Relaxed structures from a DFT study of these cases:
- (2,4-dimethylpentadienyl)(ethylcyclopentadienyl)ruthenium adsorbed on a full inhibitor layer of acetic acid (bound by AcOH + OH* → C2H3O2* + H2O; 3.4 per nm²) on amorphous SiO2 with 4.1 OH per nm²
- the reaction O-H* + Ru(EtCp)(dmpd) → O-Ru(EtCp)* + Hdmpd (Ru(EtCp)(dmpd) = (2,4-dimethylpentadienyl)(ethylcyclopentadienyl)ruthenium) at a full inhibitor layer of acetic acid (bound by AcOH + OH* → C2H3O2* + H2O; 3.4 per nm²) on amorphous SiO2 with 4.1 OH per nm²
- the reaction [C2H3O2]* + Ru(EtCp)(dmpd) → dmpd* + [C2H3O2]Ru(EtCp)* (Ru(EtCp)(dmpd) = (2,4-dimethylpentadienyl)(ethylcyclopentadienyl)ruthenium) at a full inhibitor layer of acetic acid (bound by AcOH + OH* → C2H3O2* + H2O; 3.4 per nm²) on amorphous SiO2 with 4.1 OH per nm²
- (2,4-dimethylpentadienyl)(ethylcyclopentadienyl)ruthenium adsorbed on a full inhibitor layer of acetic acid (bound by AcOH + OH* → C2H3O2* + H2O; 3.4 per nm²), less one molecule per cell, on amorphous SiO2 with 4.1 OH per nm²
- the reaction O-H* + Ru(EtCp)(dmpd) → O-Ru(EtCp)* + Hdmpd (Ru(EtCp)(dmpd) = (2,4-dimethylpentadienyl)(ethylcyclopentadienyl)ruthenium) at a full inhibitor layer of acetic acid (bound by AcOH + OH* → C2H3O2* + H2O; 3.4 per nm²), less one molecule per cell, on amorphous SiO2 with 4.1 OH per nm²
- the reaction [C2H3O2]* + Ru(EtCp)(dmpd) → dmpd* + [C2H3O2]Ru(EtCp) (Ru(EtCp)(dmpd) = (2,4-dimethylpentadienyl)(ethylcyclopentadienyl)ruthenium) at a full inhibitor layer of acetic acid (bound by AcOH + OH* → C2H3O2* + H2O; 3.4 per nm²), less one molecule per cell, on amorphous SiO2 with 4.1 OH per nm²

They can include metastable forms and reference structures, such as a clean host or a free molecule. Learned potentials proposed many of the starting structures, and made any amorphous part.

A slab (C10H22O65Si29), relaxed in r2SCAN+rVV10 with the first 34 atoms held:
126
Lattice="12.0481 0 0 -0.1842 12.0409 0 0 0 27.5" pbc="T T F"
H 6.495 8.504 6
H 1.397 2.37 6.221
H 5.891 4.253 6.189
H 11.44 11.547 6.235
O 0.269 11.591 6.618
O 0.771 2.226 6.933
O 8.161 3.645 7.092
H 10.633 4.226 7.212
Si 6.606 3.958 7.436
Si 6.571 8.685 7.449
Si 0.771 0.764 7.654
O 7.192 10.182 7.743
H 2.94 4.14 7.884
Si 9.444 3.98 8.027
O 5.941 2.668 8.148
O 7.549 7.546 8.092
O 5.076 8.57 8.086
O 2.237 0.405 8.21
O 6.488 5.182 8.481
O 9.145 0.083 8.704
O 11.695 0.874 8.784
O 9.067 5.368 8.81
O 3.884 10.753 8.875
O 9.703 2.679 8.951
Si 7.654 6.183 8.968
Si 7.948 10.878 9
Si 3.326 0.06 9.347
Si 10.2 1.178 9.301
Si 4.285 9.267 9.312
O 8.806 9.659 9.647
O 2.968 8.441 9.835
O 6.863 11.426 10.101
O 5.329 9.28 10.562
O 2.308 11.819 10.685
Si 3.003 4.296 9.332
O 3.002 5.892 9.47
O 4.472 1.164 9.659
Si 5.354 2.518 9.657
O 4.374 3.747 9.989
O 1.797 3.594 10.158
O 7.301 6.46 10.516
Si 2.852 7.024 10.58
O 6.537 2.641 10.771
O 10.331 1.095 10.906
Si 9.2 9.469 11.214
O 1.416 6.799 11.301
O 10.689 9.984 11.48
O 11.735 3.268 11.57
O 4.139 7.034 11.582
Si 1.305 3.308 11.68
O 9.005 7.957 11.737
Si 7.105 11.474 11.713
O 9.043 3.166 11.769
Si 10.457 2.357 11.928
Si 4.974 8.404 11.922
Si 7.597 2.452 11.974
Si 7.664 7.075 11.958
Si 1.997 0.285 12.135
O 7.903 0.871 12.074
O 8.194 10.368 12.091
O 1.971 1.921 12.223
O 0.301 11.822 12.283
O 6.409 7.957 12.523
O 1.707 4.574 12.648
O 5.877 11.247 12.748
Si 1.174 6.115 12.756
Si 11.436 10.604 12.77
O 3.995 9.232 12.9
O 7.958 5.908 13.023
O 2.75 11.583 13.224
O 11.701 6.13 13.334
O 0.285 9.371 13.305
O 10.739 1.805 13.417
O 7.055 2.839 13.459
O 1.928 7.163 13.759
O 10.362 11.225 13.846
H 5.64 4.85 13.935
Si 3.344 10.273 13.967
H 5.064 6.475 14.274
Si 10.245 0.673 14.439
Si 1.14 8.48 14.353
Si 5.892 11.35 14.389
Si 8.533 5.676 14.514
O 9.206 4.215 14.573
C 5.195 5.481 14.705
O 6.138 0.849 14.819
O 8.711 1.036 14.792
Si 7.346 1.907 14.769
Si 11.259 6.53 14.865
O 9.672 6.789 14.861
O 2.28 9.474 14.903
O 7.156 10.439 14.927
H 4.225 5.092 15.004
O 4.523 10.741 14.956
O 0.977 0.213 15.215
O 0.028 7.855 15.363
H 9.409 3.852 15.465
O 7.389 5.904 15.657
H 9.427 9.525 15.708
O 11.744 5.247 15.792
O 10.971 0.759 15.926
C 6.081 5.59 15.905
C 0.209 0.382 16.129
O 7.185 2.797 16.136
C 7.6 10.492 16.222
H 8.228 8.478 16.429
C 8.661 9.479 16.483
O 9.206 3.201 17.016
O 5.717 5.473 17.041
O 7.152 11.277 17.015
C 11.532 5.25 17.142
C 8.022 2.993 17.179
H 11.827 3.169 17.317
H 9.09 9.632 17.469
C 0.526 0.175 17.573
H 1.602 0.152 17.717
H 1.214 4.137 17.656
O 10.894 6.117 17.677
C 0.133 4.08 17.799
H -0.078 11.253 17.875
H 0.055 0.938 18.191
C 7.325 2.961 18.487
H 6.557 3.737 18.478
H 6.825 1.997 18.599
H 11.94 4.067 18.858
H 8.031 3.131 19.294

A slab (C24H42O65RuSi29), relaxed in r2SCAN+rVV10 with the first 34 atoms held:
161
Lattice="12.0481 0 0 -0.1842 12.0409 0 0 0 30" pbc="T T F"
H 6.495 8.504 6
H 1.397 2.37 6.221
H 5.891 4.253 6.189
H 11.44 11.547 6.236
O 0.269 11.591 6.618
O 0.771 2.226 6.933
O 8.161 3.645 7.092
H 10.633 4.226 7.212
Si 6.606 3.958 7.436
Si 6.571 8.685 7.449
Si 0.771 0.764 7.654
O 7.192 10.182 7.744
H 2.94 4.14 7.884
Si 9.444 3.98 8.027
O 5.941 2.668 8.148
O 7.549 7.546 8.092
O 5.076 8.57 8.086
O 2.237 0.405 8.21
O 6.488 5.182 8.481
O 9.145 0.083 8.704
O 11.695 0.874 8.784
O 9.067 5.368 8.81
O 3.884 10.753 8.875
O 9.703 2.679 8.951
Si 7.654 6.183 8.968
Si 7.948 10.878 9.001
Si 3.326 0.06 9.346
Si 10.2 1.178 9.301
Si 4.285 9.267 9.312
O 8.806 9.659 9.647
O 2.968 8.441 9.835
O 6.863 11.426 10.101
O 5.329 9.28 10.562
O 2.308 11.819 10.685
Si 2.997 4.301 9.332
O 2.968 5.895 9.476
O 4.469 1.169 9.659
Si 5.351 2.524 9.661
O 4.373 3.758 9.981
O 1.796 3.592 10.16
O 7.332 6.435 10.529
Si 2.837 7.028 10.59
O 6.517 2.643 10.797
O 10.321 1.1 10.907
Si 9.199 9.466 11.214
O 1.408 6.81 11.333
O 10.684 9.996 11.473
O 11.726 3.278 11.551
O 4.137 7.023 11.574
Si 1.295 3.314 11.679
O 9.014 7.958 11.745
Si 7.107 11.477 11.707
O 9.028 3.173 11.765
Si 10.446 2.373 11.916
Si 4.976 8.388 11.91
Si 7.587 2.46 11.995
Si 7.681 7.058 11.975
Si 2.004 0.295 12.133
O 7.889 0.875 12.094
O 8.198 10.374 12.09
O 1.964 1.928 12.223
O 0.314 11.815 12.27
O 6.421 7.961 12.486
O 1.686 4.575 12.657
O 5.862 11.239 12.72
Si 1.164 6.117 12.789
Si 11.444 10.606 12.758
O 3.989 9.219 12.884
O 7.96 5.938 13.089
O 2.779 11.596 13.21
O 0.276 9.36 13.288
O 10.736 1.826 13.404
O 11.701 6.124 13.401
O 7.087 2.836 13.504
O 1.925 7.17 13.786
Si 3.351 10.272 13.939
O 10.398 11.24 13.854
Si 10.29 0.689 14.437
Si 1.126 8.488 14.353
Si 5.897 11.338 14.354
H 4.165 3.477 14.648
O 9.255 4.233 14.607
Si 8.489 5.677 14.611
O 6.154 0.823 14.811
O 8.749 1.004 14.82
Si 7.375 1.87 14.783
O 7.244 10.512 14.838
Si 11.237 6.548 14.922
O 9.65 6.808 14.935
H 5.283 7.369 14.919
H 6.858 8.137 14.872
O 2.264 9.507 14.88
O 4.543 10.712 14.937
O 1.044 0.421 15.069
H 2.513 3.118 15.187
O 0.021 7.885 15.383
H 9.322 9.308 15.356
C 3.567 3.098 15.476
H 9.443 3.874 15.495
H 6.375 4.953 15.468
C 6.059 7.82 15.546
H 3.824 2.058 15.678
O 11.06 0.847 15.904
O 11.724 5.3 15.9
C 7.155 5.59 15.905
C 0.35 0.652 16.029
H 5.632 8.693 16.035
C 7.652 10.428 16.125
O 7.257 2.623 16.229
C 8.971 9.746 16.284
C 6.541 6.804 16.527
O 4.473 4.973 16.581
H 3.096 8.313 16.604
H 9.697 10.483 16.637
C 3.743 3.918 16.741
H 7.653 5.001 16.674
O 6.99 10.875 17.034
H 8.897 8.977 17.053
C 8.148 2.574 17.249
O 9.236 3.093 17.15
C 11.438 5.3 17.237
C 0.859 0.747 17.429
H 11.584 3.216 17.45
H 1.578 1.571 17.489
H 2.019 6.034 17.539
C 3.253 7.881 17.576
O 10.797 6.188 17.742
H 1.226 11.872 17.651
O 3.192 3.564 17.787
H 1.037 4.056 17.809
C 6.864 7.194 17.847
C -0.05 4.104 17.923
H 6.434 4.362 17.963
Ru 4.868 6.424 18.053
C 2.658 6.699 18.098
H 6.965 8.249 18.095
H 7.71 0.769 18.214
H 0.061 0.893 18.151
C 7.647 1.839 18.439
H 4.721 9.282 18.514
H 6.595 2.06 18.61
C 4.117 8.389 18.591
C 6.281 4.986 18.828
H 11.725 4.12 18.974
C 6.832 6.29 18.962
H 8.252 2.073 19.311
C 3.098 6.467 19.434
C 4.022 7.52 19.729
H 2.465 4.493 19.816
H 6.075 4.452 19.751
H 0.526 6.063 20.305
C 7.213 6.818 20.314
C 2.602 5.42 20.373
H 7.052 7.895 20.396
H 8.279 6.63 20.473
H 4.537 7.648 20.67
C 1.296 5.85 21.049
H 3.367 5.225 21.131
H 6.664 6.312 21.108
H 1.439 6.755 21.643
H 0.925 5.065 21.711

A slab (C15H30O63Si29), relaxed in r2SCAN+rVV10 with the first 34 atoms held:
137
Lattice="12.0481 0 0 -0.1842 12.0409 0 0 0 30" pbc="T T F"
H 6.495 8.504 6
H 1.397 2.37 6.221
H 5.891 4.253 6.189
H 11.44 11.547 6.235
O 0.269 11.591 6.618
O 0.771 2.226 6.933
O 8.161 3.645 7.092
H 10.633 4.226 7.212
Si 6.606 3.958 7.436
Si 6.571 8.685 7.449
Si 0.771 0.764 7.654
O 7.192 10.182 7.744
H 2.94 4.14 7.884
Si 9.444 3.98 8.027
O 5.941 2.668 8.148
O 7.549 7.546 8.092
O 5.076 8.57 8.086
O 2.237 0.405 8.21
O 6.488 5.182 8.481
O 9.145 0.083 8.704
O 11.695 0.874 8.784
O 9.067 5.368 8.81
O 3.884 10.753 8.875
O 9.703 2.679 8.951
Si 7.654 6.183 8.968
Si 7.948 10.878 9.001
Si 3.326 0.06 9.346
Si 10.2 1.178 9.301
Si 4.285 9.267 9.312
O 8.806 9.659 9.647
O 2.968 8.441 9.835
O 6.863 11.426 10.101
O 5.329 9.28 10.562
O 2.308 11.819 10.685
Si 2.999 4.305 9.331
O 2.973 5.898 9.481
O 4.468 1.17 9.662
Si 5.351 2.526 9.662
O 4.374 3.76 9.982
O 1.798 3.597 10.157
O 7.3 6.473 10.511
Si 2.844 7.031 10.595
O 6.511 2.651 10.806
O 10.312 1.079 10.905
Si 9.208 9.47 11.21
O 1.412 6.821 11.334
O 11.724 3.249 11.525
O 10.701 9.988 11.453
O 4.144 7.032 11.577
O 9.036 3.168 11.734
Si 1.289 3.313 11.67
O 9.011 7.964 11.739
Si 7.111 11.47 11.709
Si 10.444 2.358 11.904
Si 4.977 8.397 11.924
Si 7.598 2.461 11.987
Si 7.667 7.078 11.957
Si 2.009 0.303 12.133
O 7.879 0.874 12.087
O 8.222 10.387 12.092
O 1.983 1.938 12.22
O 0.308 11.848 12.261
O 6.42 7.974 12.521
O 1.627 4.578 12.654
Si 11.465 10.61 12.727
O 5.883 11.208 12.737
Si 1.135 6.126 12.78
O 3.977 9.226 12.889
O 7.957 5.901 13.003
H 5.46 4.941 13.167
O 0.341 9.387 13.236
O 2.756 11.591 13.226
O 10.724 1.821 13.397
H 4.287 3.521 13.363
O 11.657 6.164 13.361
O 7.157 2.842 13.51
C 4.675 4.462 13.738
O 1.89 7.159 13.802
O 10.427 11.22 13.843
Si 3.344 10.269 13.956
Si 1.121 8.504 14.342
Si 10.293 0.667 14.416
Si 5.896 11.342 14.371
Si 8.47 5.674 14.528
O 9.312 4.281 14.552
O 6.141 0.848 14.772
O 8.751 0.959 14.797
Si 7.397 1.849 14.773
C 4.186 5.016 14.849
Si 11.167 6.613 14.863
O 9.577 6.862 14.865
O 2.266 9.495 14.906
O 7.218 10.524 14.931
O 4.538 10.718 14.945
O 1.089 0.64 15.09
H 2.688 3.484 15.127
O -0.049 7.948 15.33
H 9.504 3.887 15.425
C 4.682 6.287 15.394
H 6.642 4.6 15.537
C 3.059 4.385 15.616
H 3.922 7.046 15.577
H 9.301 9.377 15.597
H 2.228 5.089 15.723
C 7.06 5.587 15.731
C 5.937 6.574 15.772
H 7.094 8.334 15.779
O 11.049 0.799 15.89
O 11.66 5.394 15.883
C 0.34 0.666 16.034
O 7.29 2.6 16.23
C 7.679 10.669 16.204
C 6.287 7.895 16.364
H 5.445 8.586 16.379
C 8.968 9.953 16.454
H 3.387 4.128 16.63
H 7.541 5.554 16.722
H 9.722 10.698 16.718
O 9.329 3.112 17.006
O 7.088 11.324 17.027
C 8.191 2.75 17.215
C 11.407 5.456 17.217
H 8.849 9.3 17.318
H 6.668 7.775 17.385
C 0.754 0.52 17.462
H 1.809 0.759 17.566
H 11.732 3.413 17.608
O 10.687 6.297 17.693
H 0.42 11.516 17.749
H 1.13 4.409 17.755
C 0.061 4.372 17.965
H 0.138 1.131 18.119
H 7.38 1.376 18.577
C 7.624 2.441 18.555
H 6.689 2.987 18.69
H 11.921 4.474 19.029
H 8.335 2.69 19.337

A molecule (C9H12O2Ru), relaxed in r2SCAN+rVV10:
24
C9H12O2Ru
C 2.444 1.627 -3.362
C 1.621 1.326 -2.154
O 0.35 1.366 -2.213
O 2.176 1.048 -1.042
H 1.933 1.289 -4.26
H 3.431 1.179 -3.274
H 2.562 2.711 -3.432
Ru 0.248 0.873 -0.137
C 0.251 0.025 1.804
C -0.723 -0.614 0.956
C -0.766 -2.062 0.606
C -1.565 -2.866 1.636
C -1.689 0.381 0.565
C -1.269 1.631 1.098
C -0.065 1.41 1.868
H 1.108 -0.458 2.248
H -1.211 -2.18 -0.386
H 0.256 -2.447 0.545
H -2.594 -2.506 1.696
H -1.122 -2.775 2.629
H -1.589 -3.923 1.369
H -2.538 0.212 -0.079
H -1.75 2.585 0.94
H 0.504 2.17 2.38

A slab (C22H40O64RuSi29), relaxed in r2SCAN+rVV10 with the first 34 atoms held:
156
Lattice="12.0481 0 0 -0.1842 12.0409 0 0 0 30" pbc="T T F"
H 6.495 8.504 6
H 1.397 2.37 6.221
H 5.891 4.253 6.189
H 11.44 11.547 6.236
O 0.269 11.591 6.618
O 0.771 2.226 6.933
O 8.161 3.645 7.092
H 10.633 4.226 7.212
Si 6.606 3.958 7.436
Si 6.571 8.685 7.449
Si 0.771 0.764 7.654
O 7.192 10.182 7.744
H 2.94 4.14 7.884
Si 9.444 3.98 8.027
O 5.941 2.668 8.148
O 7.549 7.546 8.092
O 5.076 8.57 8.086
O 2.237 0.405 8.21
O 6.488 5.182 8.481
O 9.145 0.083 8.704
O 11.695 0.874 8.784
O 9.067 5.368 8.81
O 3.884 10.753 8.875
O 9.703 2.679 8.951
Si 7.654 6.183 8.968
Si 7.948 10.878 9.001
Si 3.326 0.06 9.346
Si 10.2 1.178 9.301
Si 4.285 9.267 9.312
O 8.806 9.659 9.647
O 2.968 8.441 9.835
O 6.863 11.426 10.101
O 5.329 9.28 10.562
O 2.308 11.819 10.685
Si 3 4.294 9.328
O 3.003 5.889 9.471
O 4.472 1.163 9.661
Si 5.353 2.52 9.658
O 4.369 3.746 9.988
O 1.787 3.571 10.126
O 7.306 6.462 10.518
Si 2.843 7.023 10.58
O 6.532 2.649 10.775
O 10.342 1.102 10.905
Si 9.195 9.483 11.22
O 1.41 6.782 11.298
O 10.676 10.016 11.504
O 11.739 3.277 11.576
O 4.133 7.039 11.584
Si 1.31 3.309 11.657
O 9.006 7.969 11.74
Si 7.105 11.492 11.711
O 9.042 3.181 11.76
Si 10.454 2.366 11.927
Si 4.971 8.405 11.918
Si 7.6 2.462 11.972
Si 7.666 7.085 11.956
Si 2.002 0.288 12.133
O 7.919 0.884 12.052
O 8.176 10.371 12.095
O 1.968 1.918 12.208
O 0.321 11.81 12.352
O 6.406 7.96 12.522
O 1.764 4.567 12.599
O 5.87 11.303 12.748
Si 1.225 6.097 12.773
Si 11.417 10.606 12.813
O 4.004 9.259 12.885
O 7.962 5.928 13.033
O 2.747 11.614 13.256
O 10.716 1.815 13.413
O 11.758 6.063 13.374
O 0.222 9.349 13.362
O 7.054 2.836 13.462
O 1.966 7.219 13.7
O 10.384 11.253 13.9
H 5.219 6.323 14.04
Si 3.353 10.283 13.962
H 5.626 4.625 14.168
Si 1.15 8.471 14.36
Si 5.893 11.38 14.389
Si 10.256 0.705 14.49
Si 8.547 5.7 14.516
O 9.189 4.219 14.556
C 5.221 5.472 14.723
O 8.685 1.018 14.77
Si 7.353 1.922 14.783
O 6.134 0.87 14.865
Si 11.3 6.484 14.886
O 9.716 6.783 14.866
O 2.273 9.501 14.887
O 7.161 10.446 14.885
O 4.527 10.756 14.953
H 4.205 5.27 15.051
H 9.587 3.919 15.389
O 0.101 7.777 15.399
O 1.598 4.936 15.474
O 7.419 5.947 15.67
H 9.42 9.566 15.684
O 11.052 0.841 15.887
C 6.072 5.797 15.906
O 11.489 5.248 15.979
O 7.216 2.838 16.149
C 0.645 4.637 16.154
C 7.539 10.425 16.196
H 8.263 8.456 16.397
H 10.654 1.482 16.492
C 8.654 9.475 16.453
H 2.316 11.686 16.514
H 1.003 2.662 16.838
O 9.3 2.901 16.983
O 5.672 5.958 17.023
O 6.986 11.112 17.019
H 3.749 2.874 17.081
C 8.102 3.062 17.142
C 0.645 3.614 17.234
H 5.233 0.606 17.28
H 0.731 12.026 17.315
H 9.067 9.649 17.442
H 3.885 10.092 17.391
C 1.773 11.774 17.452
H 11.712 3.494 17.685
H 2.665 8.888 17.785
C 4.06 2.388 17.994
H 1.37 3.906 17.994
C 4.854 1.195 18.1
H 7.005 4.527 18.181
C 3.187 9.772 18.166
C 7.474 3.56 18.387
C 2.2 10.865 18.471
H 0.177 0.951 18.697
H 6.671 2.888 18.691
Ru 2.926 0.832 19.03
H 3.756 9.474 19.048
H 7.835 0.528 19.184
H 8.225 3.657 19.165
C 3.813 2.847 19.32
H 5.726 11.013 19.383
C 5.098 0.928 19.487
C 0.841 1.199 19.516
H 3.24 3.723 19.59
C 1.824 11.065 19.834
H 0.571 2.123 20.022
C 5.781 11.884 20.04
C 7.426 0.283 20.165
C 4.451 1.963 20.234
C 1.367 0.183 20.37
H 2.281 10.395 20.556
H 7.854 11.528 20.591
H 7.517 1.163 20.807
H 5.399 11.58 21.019
H 4.441 2.048 21.311
C 1.385 0.371 21.863
H 1.447 1.432 22.111
H 2.042 11.897 22.331
H 0.276 12.028 22.305

A slab (C22H40O64RuSi29), relaxed in r2SCAN+rVV10 with the first 34 atoms held:
156
Lattice="12.0481 0 0 -0.1842 12.0409 0 0 0 30" pbc="T T F"
H 6.495 8.504 6
H 1.397 2.37 6.221
H 5.891 4.253 6.189
H 11.44 11.547 6.236
O 0.269 11.591 6.618
O 0.771 2.226 6.933
O 8.161 3.645 7.092
H 10.633 4.226 7.212
Si 6.606 3.958 7.436
Si 6.571 8.685 7.449
Si 0.771 0.764 7.654
O 7.192 10.182 7.744
H 2.94 4.14 7.884
Si 9.444 3.98 8.027
O 5.941 2.668 8.148
O 7.549 7.546 8.092
O 5.076 8.57 8.086
O 2.237 0.405 8.21
O 6.488 5.182 8.481
O 9.145 0.083 8.704
O 11.695 0.874 8.784
O 9.067 5.368 8.81
O 3.884 10.753 8.875
O 9.703 2.679 8.951
Si 7.654 6.183 8.968
Si 7.948 10.878 9.001
Si 3.326 0.06 9.346
Si 10.2 1.178 9.301
Si 4.285 9.267 9.312
O 8.806 9.659 9.647
O 2.968 8.441 9.835
O 6.863 11.426 10.101
O 5.329 9.28 10.562
O 2.308 11.819 10.685
Si 2.998 4.3 9.329
O 2.993 5.894 9.474
O 4.47 1.166 9.662
Si 5.351 2.524 9.656
O 4.369 3.751 9.986
O 1.791 3.582 10.139
O 7.305 6.47 10.514
Si 2.842 7.026 10.587
O 6.536 2.663 10.763
O 10.335 1.099 10.906
Si 9.205 9.49 11.216
O 1.409 6.785 11.313
O 10.689 10.02 11.491
O 11.742 3.273 11.569
O 4.134 7.036 11.586
Si 1.312 3.31 11.667
O 9.009 7.978 11.738
Si 7.107 11.492 11.711
O 9.048 3.182 11.758
Si 10.458 2.364 11.925
Si 7.669 7.093 11.949
Si 4.97 8.405 11.923
Si 7.598 2.477 11.965
Si 2.011 0.292 12.136
O 7.893 0.895 12.062
O 8.201 10.391 12.093
O 1.98 1.923 12.213
O 0.323 11.828 12.35
O 6.407 7.958 12.524
O 1.744 4.566 12.626
O 5.881 11.259 12.744
Si 1.208 6.098 12.783
Si 11.424 10.618 12.8
O 3.984 9.255 12.875
O 7.973 5.923 13.01
O 0.244 9.362 13.334
O 2.751 11.614 13.257
O 10.727 1.821 13.412
O 7.058 2.878 13.449
O 11.743 6.07 13.397
O 1.953 7.204 13.727
H 5.388 5.318 13.82
O 10.387 11.258 13.889
Si 3.36 10.283 13.964
Si 1.149 8.484 14.351
Si 5.901 11.372 14.384
Si 10.255 0.71 14.483
Si 8.527 5.724 14.509
O 9.183 4.254 14.615
Si 7.339 1.928 14.745
O 6.122 0.879 14.795
O 8.691 1.053 14.763
C 5.05 5.61 14.817
H 4.082 6.1 14.762
O 9.68 6.832 14.841
Si 11.263 6.532 14.891
O 2.275 9.5 14.888
O 7.183 10.49 14.925
O 4.545 10.737 14.945
H 4.97 4.688 15.398
O 0.073 7.829 15.387
H 9.53 3.953 15.47
C 6.057 6.508 15.453
O 7.309 5.931 15.574
O 1.55 4.959 15.695
H 9.437 9.568 15.719
O 11.056 0.818 15.882
O 5.857 7.603 15.891
H 1.565 1.715 16.131
O 7.171 2.808 16.134
O 11.424 5.367 16.052
C 7.61 10.537 16.218
C 0.581 4.832 16.402
H 8.211 8.539 16.444
H 10.687 1.453 16.508
C 8.67 9.529 16.492
C 2.291 1.099 16.639
H 1.045 11.178 16.845
H 4.042 2.458 16.887
C 3.607 1.478 17.023
O 9.221 2.929 17.045
O 7.152 11.321 17.013
C 1.935 11.765 17.016
H 3.815 9.352 17.125
C 8.01 2.968 17.165
H 9.097 9.697 17.477
C 4.248 0.354 17.617
C 3.151 11.295 17.609
C 0.518 4.147 17.72
H 1.333 3.437 17.846
H 11.601 3.659 17.851
H 5.267 0.318 17.968
C 3.444 9.884 18.009
H 6.695 4.143 18.325
H 2.504 9.396 18.287
C 7.29 3.234 18.44
H 0.596 4.916 18.495
H 6.593 2.417 18.634
Ru 2.439 0.894 18.816
H 5.425 10.181 18.838
H 11.65 0.869 18.855
C 4.466 9.75 19.129
H 7.993 3.344 19.26
H 11.827 10.597 19.278
H 4.637 8.7 19.373
C 0.415 1.191 19.503
H 3.499 3.351 19.826
H 0.249 2.166 19.944
H 4.123 10.264 20.03
C 2.706 2.646 20.067
C 0.277 10.788 20.231
C 1.032 0.139 20.25
H 1.771 3.132 20.312
H 1.046 10.028 20.38
H 5.219 1.969 20.655
C 3.136 1.478 20.768
C 2.279 0.344 20.915
H 11.574 10.675 21.02
H 4.912 0.325 21.238
C 4.553 1.355 21.262
H 2.536 11.509 21.383
H 4.626 1.719 22.292

A slab (C22H40O64RuSi29), relaxed in r2SCAN+rVV10 with the first 34 atoms held:
156
Lattice="12.0481 0 0 -0.1842 12.0409 0 0 0 30" pbc="T T F"
H 6.495 8.504 6
H 1.397 2.37 6.221
H 5.891 4.253 6.189
H 11.44 11.547 6.236
O 0.269 11.591 6.618
O 0.771 2.226 6.933
O 8.161 3.645 7.092
H 10.633 4.226 7.212
Si 6.606 3.958 7.436
Si 6.571 8.685 7.449
Si 0.771 0.764 7.654
O 7.192 10.182 7.744
H 2.94 4.14 7.884
Si 9.444 3.98 8.027
O 5.941 2.668 8.148
O 7.549 7.546 8.092
O 5.076 8.57 8.086
O 2.237 0.405 8.21
O 6.488 5.182 8.481
O 9.145 0.083 8.704
O 11.695 0.874 8.784
O 9.067 5.368 8.81
O 3.884 10.753 8.875
O 9.703 2.679 8.951
Si 7.654 6.183 8.968
Si 7.948 10.878 9.001
Si 3.326 0.06 9.346
Si 10.2 1.178 9.301
Si 4.285 9.267 9.312
O 8.806 9.659 9.647
O 2.968 8.441 9.835
O 6.863 11.426 10.101
O 5.329 9.28 10.562
O 2.308 11.819 10.685
Si 2.995 4.302 9.329
O 2.989 5.896 9.472
O 4.471 1.166 9.664
Si 5.351 2.526 9.659
O 4.365 3.751 9.983
O 1.786 3.589 10.143
O 7.305 6.473 10.511
Si 2.843 7.025 10.588
O 6.529 2.671 10.775
O 10.331 1.097 10.906
Si 9.211 9.492 11.213
O 1.412 6.781 11.319
O 10.7 10.016 11.473
O 11.738 3.266 11.574
O 4.137 7.035 11.582
Si 1.308 3.311 11.67
O 9.015 7.982 11.734
Si 7.114 11.494 11.711
O 9.045 3.183 11.769
Si 10.452 2.36 11.928
Si 7.679 7.089 11.947
Si 4.981 8.396 11.92
Si 7.592 2.483 11.978
Si 2.014 0.297 12.133
O 7.889 0.9 12.056
O 8.214 10.399 12.093
O 1.982 1.926 12.212
O 0.326 11.833 12.349
O 6.419 7.955 12.522
O 1.732 4.562 12.636
Si 1.21 6.098 12.791
Si 11.435 10.61 12.782
O 5.898 11.257 12.76
O 4.001 9.255 12.876
O 8.03 5.911 12.983
O 0.268 9.362 13.31
O 2.758 11.618 13.252
O 10.719 1.81 13.415
O 11.745 6.08 13.412
O 7.069 2.869 13.473
O 1.96 7.201 13.73
O 10.391 11.233 13.873
Si 3.365 10.285 13.952
Si 1.16 8.486 14.338
Si 5.901 11.381 14.396
Si 10.251 0.682 14.469
Si 8.531 5.756 14.501
O 8.68 1.002 14.744
O 9.135 4.276 14.688
O 6.117 0.883 14.821
Si 7.351 1.918 14.764
Si 11.267 6.552 14.904
O 9.683 6.857 14.856
O 2.288 9.498 14.881
O 4.546 10.73 14.947
O 7.169 10.488 14.972
O 7.173 6.122 15.383
O 0.074 7.858 15.382
H 9.469 4.008 15.561
O 1.584 5.032 15.754
O 11.042 0.763 15.875
H 9.583 9.91 15.907
O 11.444 5.404 16.077
H 1.361 1.689 16.178
O 7.262 2.747 16.19
H 8.457 8.622 16.235
C 7.6 10.57 16.259
H 10.696 1.435 16.48
C 0.615 4.932 16.465
C 8.729 9.635 16.531
C 2.104 1.079 16.667
H 4.956 5.841 16.712
C 7.08 5.963 16.72
H 0.951 11.115 16.656
C 1.8 11.722 16.928
O 9.351 2.777 17.011
H 5.589 7.443 17.021
H 3.729 2.533 17.127
H 3.902 9.469 17.07
O 7.106 11.331 17.056
C 3.348 1.524 17.184
C 8.152 2.721 17.203
C 5.743 6.384 17.238
O 7.994 5.529 17.38
H 1.475 8.927 17.571
H 9.003 9.672 17.581
C 2.987 11.285 17.604
C 4.005 0.395 17.768
C 0.569 4.346 17.831
C 3.39 9.885 17.945
H 1.388 3.648 17.996
H 11.658 3.863 18.005
H 4.993 0.384 18.204
H 5.683 6.212 18.309
C 2.248 8.96 18.341
C 7.514 2.592 18.538
H 0.649 5.171 18.546
H 2.608 7.94 18.492
H 10.884 11.348 18.533
H 6.602 3.184 18.585
H 7.237 1.539 18.657
H 11.47 1.618 18.674
H 4.137 9.925 18.744
Ru 2.139 0.739 18.862
H 8.212 2.879 19.318
H 1.78 9.3 19.267
C 0.195 1.52 19.433
C 11.256 11.156 19.541
H 11.712 10.165 19.56
C 0.353 0.2 19.947
H 0.269 2.388 20.074
H 10.392 11.148 20.214
C 2.697 2.021 20.515
H 3.691 2.461 20.51
C 1.304 11.893 20.74
H 1.922 2.725 20.788
C 2.652 0.658 20.943
H 1.396 10.845 21.014
H 4.781 0.437 21.071
H 3.712 10.956 21.262
C 3.697 12.023 21.488
H 3.93 0.101 22.575
